Relaxed structures from a DFT study of C on Si's site next to interstitial C in Si (Fd-3m)

They can include metastable forms, forms that only their symmetry keeps from distorting, and reference structures, such as a clean host or a free molecule. Many lattices were held, and may come from another functional. Learned potentials proposed many of the starting structures, and made any amorphous part.

A supercell with the defect (2 C and 215 Si atoms, net moment 2 μB), relaxed in r2SCAN:
217
Lattice="16.3327 0 0 0 0 16.3327 0 -16.3327 0" pbc="T T T"
Si 6.136 -15.652 0.675
Si 0.683 -15.649 0.691
Si 11.551 -15.648 0.695
Si 3.41 -12.923 0.684
Si 8.842 -12.928 0.675
Si 14.285 -12.914 0.693
Si 0.68 -10.197 0.674
Si 6.124 -10.208 0.681
Si 11.568 -10.203 0.674
Si 3.404 -7.49 0.675
Si 8.847 -7.486 0.68
Si 14.29 -7.497 0.676
Si 0.684 -4.782 0.695
Si 6.13 -4.765 0.674
Si 11.56 -4.773 0.686
Si 3.419 -2.047 0.693
Si 8.836 -2.043 0.676
Si 14.285 -2.047 0.693
Si 4.779 -14.287 2.033
Si 10.192 -14.286 2.049
Si 15.652 -14.281 2.04
Si 2.046 -11.554 2.033
Si 7.485 -11.569 2.042
Si 12.925 -11.554 2.048
Si 4.763 -8.847 2.042
Si 10.208 -8.847 2.042
Si 15.652 -8.847 2.042
Si 2.047 -6.141 2.049
Si 7.486 -6.125 2.042
Si 12.927 -6.139 2.036
Si 4.779 -3.408 2.048
Si 10.194 -3.406 2.036
Si 15.653 -3.411 2.042
Si 2.052 -0.681 2.039
Si 7.486 -0.68 2.042
Si 12.921 -0.679 2.042
Si 8.834 -15.651 3.41
Si 3.418 -15.649 3.388
Si 14.287 -15.647 3.391
Si 0.684 -12.914 3.388
Si 6.128 -12.93 3.409
Si 11.56 -12.922 3.399
Si 3.402 -10.205 3.409
Si 8.846 -10.209 3.404
Si 14.288 -10.198 3.409
Si 0.681 -7.499 3.409
Si 6.124 -7.487 3.404
Si 11.567 -7.491 3.409
Si 3.411 -4.773 3.399
Si 8.842 -4.765 3.409
Si 14.289 -4.78 3.391
Si 0.686 -2.046 3.391
Si 6.135 -2.044 3.409
Si 11.553 -2.044 3.391
Si 2.06 -14.272 4.728
Si 12.925 -14.284 4.747
Si 2.049 -3.408 4.747
Si 12.913 -3.419 4.729
Si 15.654 -0.679 4.736
Si 7.48 -14.292 4.78
Si 4.765 -11.568 4.768
Si 10.204 -11.567 4.771
Si 15.656 -11.561 4.756
Si 2.041 -8.852 4.78
Si 7.485 -8.848 4.765
Si 12.929 -8.844 4.779
Si 4.765 -6.129 4.771
Si 10.206 -6.127 4.768
Si 15.65 -6.134 4.758
Si 7.489 -3.404 4.779
Si 4.772 -0.676 4.756
Si 10.199 -0.683 4.758
Si 6.115 -15.654 6.14
Si 0.698 -15.634 6.065
Si 11.561 -15.646 6.101
Si 3.402 -12.931 6.127
Si 8.849 -12.932 6.137
Si 14.286 -12.922 6.102
Si 0.679 -10.218 6.14
Si 6.125 -10.207 6.13
Si 11.568 -10.213 6.137
Si 3.401 -7.484 6.137
Si 8.844 -7.489 6.13
Si 14.291 -7.479 6.139
Si 0.687 -4.771 6.101
Si 6.12 -4.765 6.137
Si 11.569 -4.764 6.124
Si 14.275 -2.058 6.062
Si 3.411 -2.046 6.102
Si 8.854 -2.042 6.139
Si 15.673 -14.281 7.422
Si 15.633 -3.409 7.419
Si 2.051 -0.659 7.422
Si 12.924 -0.699 7.419
Si 4.744 -14.296 7.502
Si 10.22 -14.298 7.488
Si 2.037 -11.589 7.502
Si 7.482 -11.571 7.495
Si 12.937 -11.58 7.489
Si 4.761 -8.85 7.494
Si 10.208 -8.846 7.493
Si 15.652 -8.848 7.494
Si 2.035 -6.113 7.488
Si 7.487 -6.124 7.493
Si 12.934 -6.106 7.498
Si 4.752 -3.395 7.489
Si 10.227 -3.399 7.498
Si 7.485 -0.681 7.494
Si 14.425 -15.786 8.721
Si 0.547 -1.908 8.721
Si 14.304 -4.729 8.848
Si 11.604 -2.029 8.848
Si 3.367 -15.665 8.854
Si 8.854 -15.655 8.851
Si 0.668 -12.966 8.854
Si 11.637 -12.999 8.855
Si 6.115 -12.935 8.854
Si 3.397 -10.218 8.854
Si 8.861 -10.224 8.854
Si 14.294 -10.217 8.852
Si 0.677 -7.479 8.851
Si 6.108 -7.472 8.854
Si 11.574 -7.479 8.85
Si 8.854 -4.759 8.85
Si 3.334 -4.696 8.855
Si 6.116 -2.039 8.852
C 15.653 -0.679 9.493
Si 1.921 -14.412 10.242
Si 13.052 -14.413 10.178
Si 7.487 -14.294 10.208
Si 4.727 -11.605 10.221
Si 10.246 -11.606 10.199
Si 15.653 -11.585 10.209
Si 2.039 -8.846 10.208
Si 7.485 -8.847 10.208
Si 12.933 -8.847 10.207
Si 4.727 -6.087 10.199
Si 10.244 -6.089 10.214
Si 15.651 -6.107 10.205
Si 7.485 -3.399 10.207
Si 1.92 -3.281 10.178
Si 13.051 -3.282 10.235
Si 4.747 -0.679 10.209
Si 10.226 -0.682 10.205
C 15.653 -0.68 10.923
Si 6.118 -15.654 11.566
Si 11.604 -15.667 11.564
Si 3.334 -12.998 11.565
Si 14.305 -12.965 11.566
Si 8.856 -12.936 11.565
Si 0.679 -10.215 11.566
Si 6.11 -10.223 11.567
Si 11.574 -10.217 11.565
Si 3.397 -7.476 11.565
Si 8.861 -7.471 11.563
Si 14.293 -7.478 11.563
Si 6.116 -4.758 11.565
Si 0.666 -4.729 11.564
Si 11.636 -4.697 11.558
Si 3.367 -2.028 11.566
Si 8.854 -2.04 11.563
Si 0.546 -15.787 11.699
Si 14.423 -1.909 11.691
Si 4.753 -14.298 12.929
Si 10.228 -14.297 12.915
Si 2.035 -11.58 12.929
Si 7.49 -11.571 12.923
Si 12.937 -11.587 12.916
Si 4.762 -8.843 12.923
Si 10.21 -8.849 12.922
Si 15.653 -8.845 12.921
Si 2.036 -6.104 12.915
Si 7.484 -6.123 12.922
Si 12.936 -6.113 12.925
Si 4.745 -3.396 12.916
Si 10.219 -3.397 12.925
Si 7.488 -0.68 12.921
Si 15.631 -14.282 12.997
Si 15.671 -3.412 12.994
Si 2.05 -0.701 12.997
Si 12.921 -0.662 12.994
Si 8.855 -15.653 14.277
Si 3.411 -15.648 14.316
Si 0.684 -12.922 14.316
Si 6.122 -12.93 14.281
Si 11.569 -12.93 14.29
Si 3.402 -10.211 14.281
Si 8.845 -10.206 14.287
Si 14.293 -10.214 14.276
Si 0.68 -7.477 14.277
Si 6.127 -7.487 14.287
Si 11.569 -7.482 14.28
Si 3.403 -4.764 14.29
Si 8.851 -4.763 14.28
Si 14.284 -4.773 14.314
Si 6.118 -2.04 14.276
Si 11.56 -2.049 14.314
Si 14.271 -15.636 14.353
Si 0.697 -2.062 14.353
Si 7.491 -14.291 15.637
Si 4.767 -11.566 15.646
Si 10.206 -11.566 15.648
Si 2.042 -8.842 15.638
Si 12.931 -8.85 15.637
Si 4.766 -6.126 15.648
Si 10.206 -6.127 15.646
Si 7.483 -3.402 15.637
Si 2.046 -14.287 15.668
Si 12.91 -14.273 15.687
Si 15.647 -11.56 15.658
Si 7.486 -8.847 15.651
Si 15.656 -6.133 15.659
Si 2.06 -3.423 15.687
Si 12.923 -3.409 15.668
Si 4.773 -0.685 15.658
Si 10.199 -0.677 15.658
Si 15.651 -0.682 15.678

A supercell with the defect (2 C and 63 Si atoms, net moment 2 μB), relaxed in r2SCAN:
65
Lattice="10.8884 0 0 0 0 10.8885 0 -10.8885 0" pbc="T T T"
C 4.77 -0.674 0.028
Si 0.703 -10.219 0.671
Si 3.412 -7.517 0.667
Si 8.808 -7.524 0.674
Si 0.719 -4.725 0.662
Si 6.113 -4.741 0.671
Si 8.815 -2.032 0.667
Si 5.992 -10.34 0.814
Si 3.533 -1.912 0.794
Si 10.222 -8.847 2.021
Si 2.043 -6.139 2.013
Si 7.485 -6.111 2.021
Si 10.194 -3.401 2.012
Si 4.741 -8.833 2.097
Si 4.786 -3.415 2.094
Si 2.029 -0.659 2.094
Si 7.499 -0.703 2.097
Si 8.867 -10.2 3.401
Si 0.676 -7.479 3.394
Si 6.133 -7.466 3.401
Si 3.389 -4.791 3.397
Si 8.853 -4.769 3.394
Si 0.653 -2.054 3.397
Si 3.377 -10.187 3.455
Si 6.146 -2.067 3.455
Si 7.512 -8.821 4.741
Si 2.012 -3.431 4.735
Si 2.017 -8.822 4.791
Si 4.765 -6.126 4.764
Si 10.207 -6.125 4.764
Si 7.511 -3.427 4.791
Si 4.764 -0.68 4.767
Si 10.207 -0.678 4.764
Si 0.655 -10.201 6.131
Si 6.147 -10.186 6.081
Si 3.39 -7.464 6.136
Si 8.852 -7.481 6.141
Si 0.671 -4.773 6.141
Si 6.132 -4.789 6.131
Si 3.374 -2.07 6.072
Si 8.868 -2.054 6.136
Si 4.789 -8.83 7.439
Si 4.74 -3.416 7.428
Si 2.028 -0.704 7.428
Si 7.503 -0.655 7.439
Si 10.196 -8.849 7.512
Si 2.04 -6.113 7.514
Si 7.484 -6.137 7.512
Si 10.219 -3.404 7.514
Si 3.528 -10.344 8.722
Si 5.989 -1.917 8.722
Si 8.819 -10.215 8.867
Si 0.719 -7.53 8.866
Si 6.118 -7.514 8.867
Si 3.413 -4.74 8.86
Si 8.803 -4.725 8.866
Si 0.704 -2.031 8.86
C 4.764 -0.68 9.488
Si 2.147 -8.958 10.173
Si 4.764 -6.125 10.208
Si 10.208 -6.124 10.208
Si 2.15 -3.294 10.237
Si 7.374 -3.297 10.173
Si 10.208 -0.68 10.208
Si 7.383 -8.949 10.257

A supercell with the defect (2 C and 63 Si atoms, net moment 2 μB), relaxed in HSE06:
65
Lattice="10.8884 0 0 0 0 10.8885 0 -10.8885 0" pbc="T T T"
C 4.771 -0.674 0.026
Si 0.703 -10.219 0.672
Si 3.411 -7.517 0.667
Si 8.808 -7.524 0.674
Si 0.719 -4.725 0.662
Si 6.113 -4.741 0.672
Si 8.815 -2.033 0.667
Si 5.992 -10.34 0.814
Si 3.534 -1.911 0.793
Si 10.222 -8.846 2.021
Si 2.043 -6.138 2.012
Si 7.486 -6.111 2.021
Si 10.195 -3.402 2.012
Si 4.741 -8.833 2.097
Si 4.786 -3.414 2.093
Si 2.03 -0.659 2.093
Si 7.5 -0.703 2.097
Si 8.867 -10.2 3.401
Si 0.675 -7.479 3.395
Si 6.133 -7.466 3.401
Si 3.39 -4.79 3.397
Si 8.853 -4.769 3.394
Si 0.653 -2.054 3.396
Si 3.376 -10.187 3.455
Si 6.146 -2.067 3.455
Si 7.512 -8.821 4.74
Si 2.013 -3.431 4.735
Si 2.017 -8.821 4.791
Si 4.765 -6.125 4.763
Si 10.208 -6.125 4.764
Si 7.511 -3.427 4.791
Si 4.764 -0.68 4.767
Si 10.207 -0.679 4.763
Si 0.654 -10.201 6.132
Si 6.147 -10.186 6.081
Si 3.391 -7.464 6.136
Si 8.852 -7.481 6.141
Si 0.671 -4.773 6.141
Si 6.132 -4.79 6.131
Si 3.373 -2.071 6.072
Si 8.868 -2.053 6.136
Si 4.789 -8.83 7.439
Si 4.739 -3.417 7.428
Si 2.028 -0.705 7.428
Si 7.502 -0.656 7.439
Si 10.196 -8.849 7.512
Si 2.04 -6.113 7.513
Si 7.484 -6.137 7.512
Si 10.22 -3.404 7.514
Si 3.528 -10.344 8.723
Si 5.988 -1.916 8.723
Si 8.818 -10.215 8.868
Si 0.718 -7.53 8.866
Si 6.117 -7.514 8.868
Si 3.412 -4.74 8.861
Si 8.802 -4.726 8.866
Si 0.704 -2.032 8.861
C 4.763 -0.681 9.49
Si 2.147 -8.958 10.172
Si 4.764 -6.125 10.209
Si 10.209 -6.124 10.208
Si 2.15 -3.294 10.237
Si 7.374 -3.297 10.173
Si 10.208 -0.68 10.208
Si 7.383 -8.949 10.257

A supercell with the defect (2 C and 63 Si atoms, net moment 2 μB), relaxed in PBEsol:
65
Lattice="10.8884 0 0 0 0 10.8885 0 -10.8885 0" pbc="T T T"
C 4.773 -0.671 0.021
Si 0.703 -10.219 0.669
Si 3.412 -7.521 0.663
Si 8.806 -7.527 0.673
Si 0.722 -4.722 0.658
Si 6.114 -4.741 0.669
Si 8.811 -2.032 0.663
Si 5.989 -10.344 0.817
Si 3.54 -1.904 0.793
Si 10.223 -8.847 2.02
Si 2.042 -6.141 2.007
Si 7.486 -6.11 2.02
Si 10.191 -3.402 2.007
Si 4.74 -8.831 2.1
Si 4.79 -3.417 2.097
Si 2.028 -0.654 2.097
Si 7.502 -0.704 2.099
Si 8.868 -10.198 3.401
Si 0.676 -7.479 3.393
Si 6.134 -7.464 3.401
Si 3.386 -4.794 3.395
Si 8.854 -4.769 3.393
Si 0.65 -2.057 3.394
Si 3.377 -10.185 3.458
Si 6.148 -2.067 3.457
Si 7.514 -8.819 4.74
Si 2.009 -3.435 4.733
Si 2.015 -8.82 4.794
Si 4.767 -6.127 4.764
Si 10.207 -6.126 4.764
Si 7.513 -3.429 4.794
Si 4.765 -0.679 4.767
Si 10.206 -0.677 4.764
Si 0.653 -10.2 6.132
Si 6.147 -10.185 6.08
Si 3.388 -7.462 6.139
Si 8.852 -7.48 6.143
Si 0.67 -4.774 6.143
Si 6.133 -4.791 6.132
Si 3.372 -2.072 6.066
Si 8.871 -2.056 6.139
Si 4.792 -8.828 7.439
Si 4.737 -3.419 7.422
Si 2.025 -0.707 7.422
Si 7.505 -0.652 7.439
Si 10.195 -8.848 7.515
Si 2.039 -6.111 7.519
Si 7.484 -6.137 7.514
Si 10.221 -3.405 7.519
Si 3.528 -10.35 8.72
Si 5.982 -1.916 8.72
Si 8.817 -10.213 8.871
Si 0.721 -7.533 8.869
Si 6.12 -7.516 8.871
Si 3.413 -4.738 8.863
Si 8.799 -4.723 8.87
Si 0.706 -2.031 8.862
C 4.764 -0.68 9.489
Si 2.152 -8.966 10.169
Si 4.764 -6.126 10.208
Si 10.208 -6.124 10.208
Si 2.157 -3.287 10.241
Si 7.366 -3.292 10.169
Si 10.207 -0.68 10.208
Si 7.379 -8.953 10.264

A supercell with the defect (2 C and 63 Si atoms, net moment 2 μB), relaxed in RPBE:
65
Lattice="10.8884 0 0 0 0 10.8885 0 -10.8885 0" pbc="T T T"
C 4.771 -0.673 0.028
Si 0.704 -10.218 0.669
Si 3.411 -7.519 0.664
Si 8.808 -7.525 0.672
Si 0.72 -4.724 0.658
Si 6.115 -4.741 0.669
Si 8.813 -2.033 0.663
Si 5.994 -10.338 0.818
Si 3.532 -1.913 0.797
Si 10.223 -8.846 2.019
Si 2.042 -6.14 2.009
Si 7.486 -6.11 2.019
Si 10.192 -3.402 2.009
Si 4.74 -8.83 2.099
Si 4.789 -3.419 2.097
Si 2.026 -0.656 2.097
Si 7.503 -0.704 2.099
Si 8.869 -10.198 3.4
Si 0.676 -7.479 3.393
Si 6.134 -7.463 3.4
Si 3.387 -4.794 3.396
Si 8.854 -4.768 3.393
Si 0.65 -2.056 3.396
Si 3.377 -10.185 3.457
Si 6.147 -2.067 3.456
Si 7.513 -8.82 4.74
Si 2.01 -3.434 4.734
Si 2.015 -8.82 4.793
Si 4.766 -6.127 4.764
Si 10.207 -6.125 4.764
Si 7.513 -3.428 4.793
Si 4.764 -0.68 4.767
Si 10.206 -0.678 4.764
Si 0.652 -10.2 6.132
Si 6.148 -10.185 6.08
Si 3.389 -7.462 6.138
Si 8.852 -7.48 6.142
Si 0.671 -4.773 6.142
Si 6.133 -4.791 6.131
Si 3.373 -2.071 6.069
Si 8.871 -2.055 6.138
Si 4.791 -8.827 7.438
Si 4.738 -3.42 7.424
Si 2.024 -0.706 7.424
Si 7.506 -0.653 7.438
Si 10.195 -8.848 7.514
Si 2.039 -6.112 7.518
Si 7.484 -6.137 7.514
Si 10.221 -3.405 7.518
Si 3.524 -10.343 8.717
Si 5.989 -1.92 8.717
Si 8.818 -10.213 8.87
Si 0.72 -7.531 8.869
Si 6.12 -7.514 8.87
Si 3.412 -4.738 8.862
Si 8.801 -4.725 8.869
Si 0.706 -2.032 8.862
C 4.764 -0.68 9.488
Si 2.149 -8.962 10.169
Si 4.764 -6.125 10.208
Si 10.208 -6.124 10.208
Si 2.152 -3.292 10.241
Si 7.371 -3.296 10.169
Si 10.207 -0.68 10.208
Si 7.382 -8.951 10.263
